Relaxed structures from a DFT study of these cases:
- an O vacancy with added S near the interface of amorphous Al2O3 on amorphous InGaZnO4
- an O vacancy near the interface of amorphous Al2O3 on amorphous InGaZnO4

They can include metastable forms and reference structures, such as a clean host or a free molecule. Learned potentials proposed many of the starting structures, and made any amorphous part.

A periodic cell (Al52Ga20In20O157SZn20, charge +2), relaxed in r2SCAN:
270
Lattice="11 0 0 0 11 0 0 0 25.6374" pbc="T T T"
O 7.566 9.488 0.228
O 0.268 9.924 0.246
Ga 8.293 3.761 0.306
In 2.574 3.961 0.504
O 5.686 7.202 0.65
Zn 6.95 0.264 0.671
Zn 3.536 0.548 0.676
In 9.406 9.094 1.044
Ga 5.693 5.318 1.057
O 8.973 5.336 1.086
In 3.568 7.522 1.087
O 1.386 7.73 1.149
O 5.849 3.244 1.16
In 10.95 6.15 1.169
O 3.841 5.391 1.344
O 9.087 2.667 1.595
Zn 10.991 2.909 1.634
O 3.333 9.841 1.62
O 0.423 0.985 1.742
O 3.097 2.209 1.652
Zn 1.457 9.656 1.839
O 0.933 4.484 2.195
O 5.835 0.294 2.363
O 8.792 10.626 2.442
Ga 5.774 2.129 2.544
O 9.652 7.561 2.536
O 6.401 5.586 2.841
Zn 8.451 5.838 2.929
Ga 10.365 0.321 3.067
O 4.29 7.73 3.092
Ga 2.853 2.037 3.444
Zn 8.853 2.905 3.483
O 0.401 9.755 3.506
In 4.265 9.906 3.503
O 1.05 6.732 3.741
O 7.145 2.136 3.801
O 4.603 2.716 3.879
Zn 4.971 4.727 3.907
Ga 1.34 4.892 3.982
Ga 10.739 8.007 3.972
In 7.37 10.938 4.084
O 2.936 0.403 4.239
O 9.385 4.567 4.239
In 6.037 7.354 4.248
Zn 2.871 7.146 4.276
O 1.662 3.031 4.38
O 10.112 1.495 4.468
O 6.012 9.424 4.503
O 3.214 5.218 4.571
O 7.941 6.924 4.936
Zn 1.597 10.212 5.038
O 2.95 8.855 5.147
Ga 5.814 2.472 5.427
O 8.766 10.051 5.409
O 6.191 4.301 5.478
Zn 0.171 2.956 5.656
O 10.674 8.156 5.785
O 0.875 4.911 5.935
In 8.279 5.031 5.905
O 6.734 0.978 5.951
O 5.088 6.866 6.099
In 9.785 0.523 6.399
In 2.844 4.071 6.371
In 8.659 8.238 6.513
O 4.261 2.373 6.564
Zn 0.295 6.55 6.724
O 0.82 10.765 6.739
In 3.901 8.31 6.923
Zn 2.85 0.961 7.035
O 9.848 2.582 7.065
O 1.596 2.517 7.178
Zn 5.674 5.407 7.278
O 9.381 6.33 7.349
O 4.209 10.429 7.276
O 1.762 7.691 7.63
In 6.421 10.823 7.603
O 7.447 4.392 7.732
O 7.096 8.833 7.772
Ga 0.852 9.307 7.885
O 4.054 4.534 8.039
O 8.525 0.405 8.114
In 8.156 2.539 8.419
Ga 4.559 2.721 8.474
O 6.184 1.836 8.654
O 10.201 9.07 8.711
In 0.311 3.008 8.768
Zn 8.461 5.565 8.951
O 4.223 8.347 9.037
O 3.425 1.23 9.104
O 6.03 6.17 9.173
Ga 3.937 10.26 9.169
O 2.018 9.823 9.322
O 9.47 3.863 9.575
Zn 2.296 7.649 9.581
In 6.359 8.198 9.632
O 0.024 1.219 9.839
O 5.761 10.366 9.776
In 9.473 10.866 9.904
O 1.693 3.9 10.055
Zn 1.759 0.523 10.187
Ga 4.788 5.351 10.213
O 8.343 7.039 10.233
Ga 10.005 7.881 10.188
O 4.756 3.487 10.302
O 0.549 6.962 10.449
Zn 6.255 1.181 10.535
O 8.208 1.46 10.612
O 3.253 6.39 10.723
Ga 3.119 3.064 10.983
O 9.569 9.32 11.326
In 9.103 3.063 11.526
In 1.345 5.376 11.608
O 2.523 1.475 11.672
O 3.372 9.346 11.845
O 5.465 5.893 11.97
Zn 7.509 6.331 11.971
Ga 4.269 7.478 11.964
O 5.904 8.471 11.985
O 5.38 1.154 12.211
O 10.934 3.451 12.351
Zn 5.001 10.302 12.397
O 2.863 4.119 12.5
O 8.211 4.627 12.455
Ga 1.202 2.125 12.699
S 0.096 0.199 13.093
Ga 9.738 8.907 13.15
O 8.276 7.693 13.271
Ga 2.281 8.999 13.303
Zn 4.434 4.788 13.392
O 0.52 8.247 13.431
O 3.258 7.287 13.468
O 0.514 5.581 13.564
Ga 6.095 1.912 13.684
O 7.989 2.098 13.719
Ga 6.687 8.425 13.817
O 5.974 3.724 13.923
O 1.447 10.71 13.929
Al 7.788 4.05 14.076
O 6.254 10.179 14.104
Al 0.034 4.044 14.252
O 1.063 2.606 14.397
Al 0.618 6.935 14.64
O 9.357 9.791 14.728
O 9.409 3.857 14.934
In 9.334 0.942 14.971
O 3.092 9.227 15.032
O 7.426 5.554 15.056
O 5.706 7.595 15.245
O 4.143 5.65 15.296
Al 3.66 7.479 15.303
O 5.367 1.429 15.368
O 10.21 7.165 15.65
O 1.988 6.744 15.679
Al 6.173 10.89 15.721
Al 1.976 10.376 15.771
O 3.091 3.388 15.877
Al 5.811 5.677 15.873
Al 1.434 2.531 16.138
O 0.67 4.301 16.088
Al 2.487 5.043 16.098
Al 8.64 6.423 16.053
Al 9.81 8.881 16.206
O 7.802 0.275 16.305
O 2.238 0.985 16.31
Al 4.609 2.711 16.421
O 8.167 8.135 16.437
O 0.457 9.633 16.386
O 10.539 1.886 16.488
Al 9.75 3.545 16.747
O 5.741 4.058 16.76
O 5.506 9.709 16.82
Al 6.49 8.172 16.981
O 8.876 5.119 17.245
O 8.047 2.778 17.286
O 3.916 7.643 17.281
O 6.563 6.346 17.424
O 2.709 10.118 17.643
Al 7.235 4.299 17.672
Al 7.862 1.132 17.852
O 4.29 1.886 17.933
O 2.507 5.213 17.865
Al 4.177 9.274 17.883
O 1.531 2.58 18.073
Al 0.961 9.562 18.111
Al 2.623 1.042 18.166
Al 2.718 6.867 18.369
O 10.3 3.493 18.529
O 10.138 9.072 18.509
O 1.345 7.931 18.579
O 6.45 0.499 18.68
Al 10.879 1.78 18.693
Al 1.141 4.31 18.663
O 6.717 8.476 18.748
O 0.875 0.196 18.827
O 9.321 0.793 18.776
O 0.084 5.733 18.884
Al 7.176 6.764 19.191
Al 9.428 5.034 19.253
Al 10.665 7.411 19.296
O 7.445 4.718 19.374
O 8.915 6.821 19.369
Al 5.089 1.483 19.504
O 4.521 9.322 19.65
Al 9.451 10.271 19.667
Al 6.354 9.94 19.834
O 3.313 0.853 19.896
O 3.442 6.733 19.972
O 1.86 4.244 20.357
O 5.925 6.368 20.386
O 0.446 1.904 20.462
O 5.966 2.778 20.465
O 7.974 10.165 20.532
Al 0.969 0.185 20.733
Al 6.127 4.601 20.819
Al 4.83 7.744 20.779
O 2.042 9.736 20.842
O 5.537 0.328 20.908
O 9.767 4.692 20.969
O 0.091 7.461 21.014
Al 3.735 10.437 20.984
Al 2.936 5.466 21.087
O 10.442 10.341 21.074
Al 1.288 2.996 21.495
O 6.188 8.768 21.471
O 4.36 4.555 21.648
Al 6.585 1.641 21.837
Al 0.05 5.772 21.846
Al 1.645 8.165 21.789
O 3.6 8.269 22.021
O 1.819 6.285 22.178
Al 7.575 9.606 22.165
O 8.25 2.333 22.257
O 7.172 4.845 22.316
Al 8.85 4.185 22.408
O 0.985 0.458 22.539
O 2.68 2.444 22.505
O 0.45 3.988 22.654
O 3.844 10.925 22.782
Al 4.126 3.357 22.931
Al 10.593 10.234 22.879
O 6.973 0.097 23.023
O 9.054 9.077 23.003
O 5.593 2.385 23.138
O 9.776 5.933 23.113
Al 2.45 0.85 23.32
O 0.755 8.855 23.283
O 5.011 6.449 23.585
Al 4.135 7.921 23.649
Al 6.567 5.773 23.708
Al 9.272 7.461 23.777
Al 5.332 10.838 23.759
Al 8.7 1.722 23.879
O 9.991 0.531 24.193
O 9.309 3.539 24.206
O 7.568 7.179 24.193
Al 0.094 3.95 24.344
O 5.351 9.132 24.257
O 4.052 3.484 24.695
O 2.821 8.06 24.782
O 2.133 0.538 24.978
Al 5.706 2.648 25.023
Al 1.038 8.402 25.022
O 6.694 4.627 25.095
O 5.19 0.817 25.249
O 7.495 1.96 25.183
O 0.997 5.161 25.226
O 10.265 7.668 25.239
Al 6.551 8.235 25.205
O 0.582 2.588 25.349
Al 0.431 0.756 25.507

A periodic cell (Al52Ga20In20O157SZn20, charge +2), relaxed in HSE06:
270
Lattice="11 0 0 0 11 0 0 0 25.6374" pbc="T T T"
O 7.572 9.481 0.23
O 0.26 9.932 0.231
Ga 8.304 3.769 0.285
In 2.592 3.982 0.474
O 5.678 7.205 0.593
Zn 6.929 0.247 0.682
Zn 3.535 0.586 0.678
Ga 5.689 5.331 1.032
O 8.988 5.348 1.04
In 9.409 9.111 1.03
In 10.958 6.164 1.133
In 3.58 7.547 1.054
O 1.403 7.741 1.118
O 5.846 3.26 1.157
O 3.84 5.417 1.304
O 3.056 2.252 1.643
O 9.084 2.708 1.603
Zn 10.993 2.926 1.606
O 3.328 9.867 1.608
O 0.393 0.993 1.724
Zn 1.453 9.682 1.815
O 0.908 4.516 2.189
O 5.817 0.332 2.359
O 9.644 7.574 2.497
O 8.775 10.624 2.457
Ga 5.784 2.16 2.551
O 6.382 5.627 2.816
Zn 8.433 5.849 2.867
Ga 10.34 0.348 3.059
O 4.294 7.766 3.053
Ga 2.827 2.082 3.438
Zn 8.841 2.919 3.493
O 0.381 9.779 3.47
In 4.249 9.951 3.479
O 1.046 6.777 3.708
O 7.135 2.149 3.811
O 4.584 2.743 3.86
Zn 4.955 4.756 3.886
Ga 10.725 8.032 3.923
Ga 1.333 4.939 3.956
In 7.347 10.986 4.1
O 2.906 0.435 4.193
O 9.311 4.612 4.227
Zn 2.865 7.187 4.226
In 6.005 7.405 4.231
O 1.65 3.082 4.391
O 10.112 1.518 4.469
O 3.197 5.26 4.55
O 5.993 9.469 4.464
O 7.885 6.994 4.933
Zn 1.572 10.233 5
O 2.943 8.896 5.095
Ga 5.716 2.511 5.449
O 6.13 4.33 5.474
O 8.718 10.156 5.463
Zn 0.127 3.047 5.654
O 10.611 8.219 5.719
O 0.844 4.999 5.893
In 8.215 5.11 5.867
O 6.635 1.028 5.956
O 5.051 6.925 6.08
In 9.78 0.592 6.438
In 2.794 4.147 6.35
In 8.616 8.312 6.478
O 4.148 2.44 6.559
Zn 0.26 6.647 6.68
O 0.837 10.838 6.713
In 3.87 8.382 6.876
Zn 2.743 1.032 7.023
O 9.774 2.65 7.038
O 1.525 2.667 7.216
O 4.173 10.477 7.244
Zn 5.61 5.453 7.268
O 9.338 6.418 7.302
O 1.72 7.805 7.592
In 6.375 10.882 7.607
O 7.411 4.479 7.69
O 7.061 8.896 7.76
Ga 0.833 9.421 7.915
O 3.983 4.596 8.041
O 8.457 0.478 8.123
In 8.049 2.602 8.337
Ga 4.404 2.773 8.504
O 6.063 1.944 8.633
O 10.167 9.193 8.694
In 0.23 3.109 8.775
Zn 8.413 5.689 8.889
O 4.203 8.401 8.98
O 3.327 1.247 9.055
Ga 3.893 10.315 9.119
O 5.991 6.188 9.19
O 2.005 9.874 9.352
O 0.002 1.203 9.546
O 9.394 3.97 9.52
Zn 2.286 7.745 9.54
In 6.298 8.234 9.579
O 5.692 10.429 9.762
In 9.406 0.017 9.956
Zn 1.699 0.64 10.133
Ga 10.008 8.002 10.144
Ga 4.719 5.35 10.204
O 8.341 7.16 10.208
O 4.499 3.5 10.337
O 1.471 3.906 10.259
O 0.535 7.05 10.394
Zn 6.103 1.271 10.515
O 8.053 1.62 10.494
O 3.241 6.478 10.684
Ga 2.903 3.108 11.211
O 9.758 9.449 11.345
In 8.804 3.276 11.382
In 1.426 5.578 11.594
O 2.469 1.407 11.721
O 5.457 5.926 11.913
Zn 7.465 6.436 11.934
O 3.402 9.297 11.93
Ga 4.29 7.518 11.956
O 5.944 8.483 11.964
O 5.313 1.187 12.245
Zn 5.016 10.311 12.409
O 10.468 2.846 12.523
O 8.145 4.739 12.521
S 10.336 1.182 12.64
O 2.848 4.322 12.561
Ga 9.809 8.841 13.095
Ga 1.533 1.132 13.236
O 8.288 7.755 13.237
Zn 4.432 4.934 13.414
O 0.336 5.364 13.409
O 0.557 8.091 13.373
Ga 2.327 8.925 13.407
O 3.33 7.198 13.477
Ga 5.954 1.997 13.725
O 7.796 2.163 13.8
Ga 6.691 8.433 13.827
O 5.899 3.812 13.978
O 1.639 10.561 14.036
Al 7.764 4.027 14.116
O 6.234 10.171 14.119
Al 0.04 3.81 14.195
O 1.214 2.499 14.33
Al 0.56 6.715 14.53
O 9.574 9.898 14.568
O 9.418 3.718 14.928
In 9.23 1.027 14.954
O 7.482 5.514 15.104
O 3.146 9.056 15.159
O 5.782 7.551 15.254
O 5.327 1.422 15.41
O 4.179 5.61 15.396
Al 3.653 7.364 15.351
O 10.186 7.101 15.537
O 1.948 6.58 15.552
Al 6.147 10.885 15.73
Al 2.032 10.268 15.817
O 3.111 3.326 15.913
Al 5.866 5.646 15.899
O 0.676 4.195 16.001
Al 9.899 8.862 15.985
Al 1.458 2.449 16.143
Al 2.482 4.959 16.103
Al 8.633 6.421 16.128
O 7.797 0.235 16.285
O 2.261 0.905 16.338
O 8.258 8.207 16.386
O 0.481 9.54 16.437
O 10.57 1.83 16.455
Al 4.628 2.704 16.495
Al 9.815 3.5 16.733
O 5.785 4.043 16.828
O 5.522 9.671 16.826
Al 6.581 8.195 16.964
O 8.944 5.066 17.248
O 8.1 2.715 17.281
O 3.919 7.55 17.308
O 6.712 6.367 17.39
Al 7.314 4.228 17.681
O 2.725 10.05 17.684
Al 7.891 1.072 17.853
O 2.477 5.164 17.861
Al 4.192 9.191 17.878
O 4.295 1.855 17.981
O 1.55 2.534 18.074
Al 2.636 0.975 18.193
Al 0.964 9.499 18.172
Al 2.738 6.795 18.413
O 10.341 3.451 18.527
O 1.379 7.859 18.608
O 6.471 0.467 18.684
Al 10.91 1.734 18.696
Al 1.164 4.248 18.714
O 6.776 8.46 18.736
O 10.227 9.038 18.69
O 0.907 0.167 18.841
O 9.352 0.749 18.77
O 0.122 5.68 18.956
Al 7.223 6.748 19.18
Al 9.463 4.991 19.27
Al 10.698 7.374 19.342
O 7.486 4.668 19.372
O 8.953 6.771 19.355
Al 5.099 1.425 19.532
O 4.558 9.262 19.645
Al 9.481 10.257 19.715
Al 6.379 9.906 19.838
O 3.335 0.774 19.922
O 3.488 6.674 19.998
O 1.914 4.199 20.382
O 5.965 6.331 20.353
O 0.48 1.889 20.463
O 5.979 2.74 20.473
O 7.989 10.158 20.544
Al 0.989 0.17 20.749
Al 6.155 4.567 20.808
Al 4.875 7.702 20.783
O 2.018 9.692 20.838
O 5.568 0.281 20.922
O 9.779 4.657 20.991
Al 3.734 10.335 21.005
Al 2.969 5.431 21.119
O 0.088 7.422 21.063
O 10.439 10.39 21.128
Al 1.318 2.962 21.515
O 6.234 8.725 21.463
O 4.4 4.525 21.66
Al 6.607 1.611 21.83
Al 1.637 8.143 21.799
Al 0.072 5.736 21.863
O 3.633 8.317 21.989
O 1.854 6.278 22.184
Al 7.596 9.593 22.17
O 8.255 2.323 22.255
O 7.181 4.832 22.313
Al 8.848 4.162 22.414
O 1.016 0.454 22.549
O 2.709 2.424 22.518
O 0.493 3.981 22.656
O 3.859 10.905 22.787
Al 4.161 3.321 22.926
Al 10.608 10.241 22.902
O 7.013 0.093 23.031
O 9.072 9.066 23.011
O 5.605 2.326 23.142
O 9.803 5.906 23.135
Al 2.476 0.835 23.327
O 0.768 8.856 23.286
O 5.039 6.495 23.508
Al 4.162 7.964 23.623
Al 6.572 5.781 23.688
Al 5.357 10.871 23.746
Al 9.297 7.447 23.77
Al 8.69 1.705 23.873
O 9.996 0.535 24.189
O 9.315 3.526 24.191
O 7.587 7.173 24.177
O 5.385 9.158 24.234
Al 0.094 3.952 24.333
O 4.08 3.486 24.681
O 2.846 8.081 24.757
O 2.135 0.546 24.982
Al 5.723 2.647 25.027
Al 1.053 8.414 25.015
O 6.691 4.635 25.08
O 7.503 1.968 25.186
O 1.01 5.148 25.22
O 10.28 7.676 25.231
Al 6.57 8.239 25.174
O 5.199 0.821 25.253
O 0.576 2.592 25.333
Al 0.429 0.768 25.497

A periodic cell (Al52Ga20In20O157SZn20), relaxed in HSE06:
270
Lattice="11 0 0 0 11 0 0 0 25.6374" pbc="T T T"
O 7.583 9.453 0.217
O 0.266 9.895 0.217
Ga 8.303 3.735 0.286
In 2.584 3.947 0.472
Zn 6.913 0.214 0.648
O 5.696 7.182 0.617
Zn 3.544 0.54 0.662
Ga 5.69 5.302 1.049
O 8.981 5.312 1.048
In 9.413 9.066 1.041
In 10.953 6.123 1.129
In 3.581 7.512 1.056
O 1.394 7.698 1.102
O 5.841 3.217 1.159
O 3.838 5.389 1.273
O 3.055 2.208 1.618
O 9.08 2.672 1.602
Zn 10.989 2.875 1.603
O 3.343 9.803 1.573
O 0.387 0.945 1.712
Zn 1.466 9.636 1.806
O 0.912 4.469 2.164
O 5.812 0.277 2.312
Ga 5.815 2.096 2.548
O 9.657 7.516 2.503
O 8.808 10.551 2.48
O 6.388 5.569 2.833
Zn 8.441 5.787 2.896
Ga 10.374 0.281 3.077
O 4.308 7.702 3.057
Ga 2.85 2.016 3.416
Zn 8.854 2.847 3.507
O 0.412 9.711 3.469
In 4.279 9.88 3.452
O 1.084 6.719 3.683
O 7.164 2.045 3.803
O 4.606 2.661 3.854
Zn 5.002 4.672 3.943
Ga 1.357 4.878 3.938
Ga 10.751 7.96 3.929
O 2.902 0.343 4.111
In 7.396 10.905 4.135
O 9.3 4.547 4.236
O 1.649 3.011 4.337
Zn 2.9 7.116 4.258
In 6.023 7.337 4.273
O 6.032 9.394 4.403
O 10.12 1.445 4.474
O 3.219 5.179 4.528
O 7.896 6.925 4.999
Zn 1.611 10.158 5.012
O 2.988 8.83 5.113
Ga 5.71 2.401 5.476
O 6.169 4.207 5.493
O 8.763 10.079 5.51
Zn 0.115 2.96 5.624
O 10.639 8.114 5.718
O 6.589 0.882 5.933
O 0.855 4.918 5.856
In 8.234 5.027 5.916
O 5.048 6.848 6.1
In 2.787 4.032 6.319
In 9.802 0.526 6.511
O 4.129 2.319 6.535
In 8.674 8.245 6.575
Zn 0.296 6.556 6.699
O 0.851 10.732 6.712
In 3.877 8.309 6.928
O 9.727 2.595 7.001
Zn 2.733 0.936 7.079
O 1.49 2.538 7.129
Zn 5.616 5.406 7.349
O 9.394 6.313 7.329
O 4.159 10.403 7.29
O 1.752 7.713 7.606
O 7.414 4.443 7.744
In 6.38 10.824 7.665
O 7.054 8.819 7.802
Ga 0.836 9.323 7.931
O 3.975 4.499 7.954
O 8.453 0.401 8.165
In 8.075 2.559 8.425
Ga 4.41 2.729 8.49
O 6.065 1.888 8.581
O 10.144 9.025 8.607
In 0.273 3.031 8.752
Zn 8.516 5.553 8.946
O 4.205 8.351 9.027
O 3.323 1.204 9.084
O 5.915 6.133 9.242
Ga 3.887 10.252 9.18
O 10.987 1.078 9.419
O 1.986 9.797 9.368
O 9.469 3.858 9.523
Zn 2.277 7.625 9.578
In 6.298 8.158 9.639
O 5.688 10.417 9.801
O 1.689 3.892 9.984
In 9.367 10.987 10.043
Zn 1.655 0.56 10.147
Ga 9.987 7.887 10.113
O 8.324 7.033 10.21
O 4.577 3.45 10.319
Ga 4.734 5.312 10.36
O 0.513 6.944 10.389
Zn 6.104 1.322 10.522
O 8.04 1.648 10.479
O 3.237 6.439 10.764
Ga 2.928 3.046 11.116
O 9.671 9.304 11.277
In 9.162 3.079 11.514
In 1.274 5.372 11.587
O 2.335 1.424 11.702
O 3.419 9.349 11.894
O 5.46 5.94 12.019
Zn 7.542 6.322 11.984
Ga 4.25 7.524 12
O 5.931 8.481 11.963
O 10.928 3.804 12.164
O 5.328 1.217 12.259
O 8.091 4.554 12.438
Zn 5.051 10.332 12.384
O 2.884 4.255 12.471
S 10.116 0.889 12.551
Ga 9.804 8.963 13.117
Ga 1.248 1.297 13.154
O 8.317 7.75 13.248
Zn 4.364 4.902 13.444
Ga 2.341 9.094 13.39
O 3.299 7.326 13.54
O 0.571 8.3 13.464
Ga 5.949 2.031 13.748
O 0.691 5.593 13.687
Ga 6.708 8.431 13.802
Al 0.019 4.008 13.918
O 7.778 2.195 13.98
O 5.871 3.84 14.021
O 1.701 10.767 14.001
Al 7.77 4.042 14.104
O 6.262 10.176 14.103
O 1.04 2.633 14.35
Al 0.687 6.978 14.677
O 9.49 9.88 14.678
In 9.252 1.009 14.944
O 9.508 3.905 14.857
O 7.475 5.552 15.076
O 5.763 7.584 15.245
O 3.161 9.186 15.163
O 5.29 1.421 15.41
O 4.15 5.672 15.378
Al 3.683 7.474 15.364
O 10.238 7.191 15.637
Al 6.166 10.906 15.707
O 2.004 6.757 15.784
Al 2.026 10.401 15.754
O 3.077 3.393 15.881
Al 5.845 5.653 15.861
Al 1.404 2.531 16.138
Al 2.49 5.045 16.148
Al 8.674 6.446 16.064
Al 9.865 8.913 16.125
O 7.794 0.258 16.304
O 2.241 1.002 16.349
O 10.537 1.877 16.433
O 0.712 4.254 16.392
O 8.215 8.181 16.41
O 0.508 9.625 16.401
Al 4.592 2.733 16.459
Al 9.862 3.582 16.69
O 5.759 4.059 16.798
O 5.543 9.717 16.824
Al 6.529 8.181 16.958
O 8.085 2.772 17.248
O 8.925 5.115 17.227
O 3.983 7.643 17.328
O 6.634 6.355 17.4
Al 7.293 4.282 17.643
O 2.74 10.145 17.696
Al 7.885 1.137 17.832
O 2.597 5.208 17.913
Al 4.206 9.287 17.873
O 4.287 1.911 17.972
O 1.53 2.53 18.13
Al 0.992 9.555 18.117
Al 2.629 1.039 18.188
Al 2.758 6.871 18.372
O 10.29 3.471 18.54
Al 1.128 4.309 18.523
O 10.185 9.06 18.55
O 1.386 7.927 18.6
O 6.473 0.515 18.687
Al 10.891 1.78 18.728
O 6.742 8.47 18.738
O 9.334 0.787 18.77
O 0.868 0.173 18.864
O 0.097 5.733 18.858
Al 9.455 5.021 19.23
Al 7.203 6.754 19.163
Al 10.689 7.404 19.284
O 7.463 4.706 19.352
O 8.936 6.806 19.36
Al 5.103 1.475 19.511
O 4.556 9.326 19.65
Al 9.486 10.269 19.659
Al 6.381 9.941 19.815
O 3.336 0.838 19.92
O 3.475 6.742 19.983
O 1.841 4.254 20.317
O 5.957 6.363 20.371
O 0.438 1.877 20.5
O 5.979 2.776 20.467
O 7.999 10.156 20.514
Al 0.973 0.163 20.747
Al 6.15 4.597 20.793
Al 4.862 7.741 20.763
O 5.572 0.324 20.915
O 2.051 9.719 20.85
O 9.775 4.685 20.956
Al 2.942 5.448 21.043
O 0.108 7.436 21.006
Al 3.745 10.409 20.979
O 10.441 10.332 21.092
Al 1.305 3.01 21.453
O 6.216 8.764 21.466
O 4.366 4.542 21.627
Al 6.6 1.642 21.818
Al 0.072 5.749 21.816
Al 1.66 8.14 21.771
O 3.63 8.283 22.006
Al 7.6 9.605 22.142
O 8.259 2.327 22.24
O 1.845 6.273 22.157
O 7.182 4.832 22.306
Al 8.864 4.178 22.39
O 2.681 2.434 22.487
O 0.999 0.412 22.555
O 0.465 3.978 22.633
O 3.858 10.923 22.771
Al 4.138 3.337 22.901
Al 10.604 10.206 22.88
O 7.012 0.096 23.018
O 9.06 9.054 22.995
O 5.602 2.365 23.125
O 9.798 5.914 23.095
Al 2.46 0.842 23.308
O 0.755 8.815 23.27
O 5.039 6.459 23.565
Al 4.157 7.925 23.627
Al 6.576 5.753 23.698
Al 5.355 10.841 23.722
Al 9.29 7.438 23.756
Al 8.69 1.696 23.854
O 9.983 0.509 24.175
O 9.312 3.521 24.182
O 7.588 7.148 24.18
O 5.378 9.134 24.237
Al 0.096 3.918 24.314
O 4.059 3.465 24.665
O 2.84 8.05 24.756
O 2.137 0.529 24.965
Al 5.713 2.638 25.012
Al 1.048 8.377 25.002
O 6.686 4.603 25.087
O 5.197 0.805 25.217
O 7.501 1.951 25.169
O 1.003 5.115 25.206
O 10.268 7.647 25.224
Al 6.566 8.211 25.174
O 0.561 2.554 25.318
Al 0.427 0.729 25.482
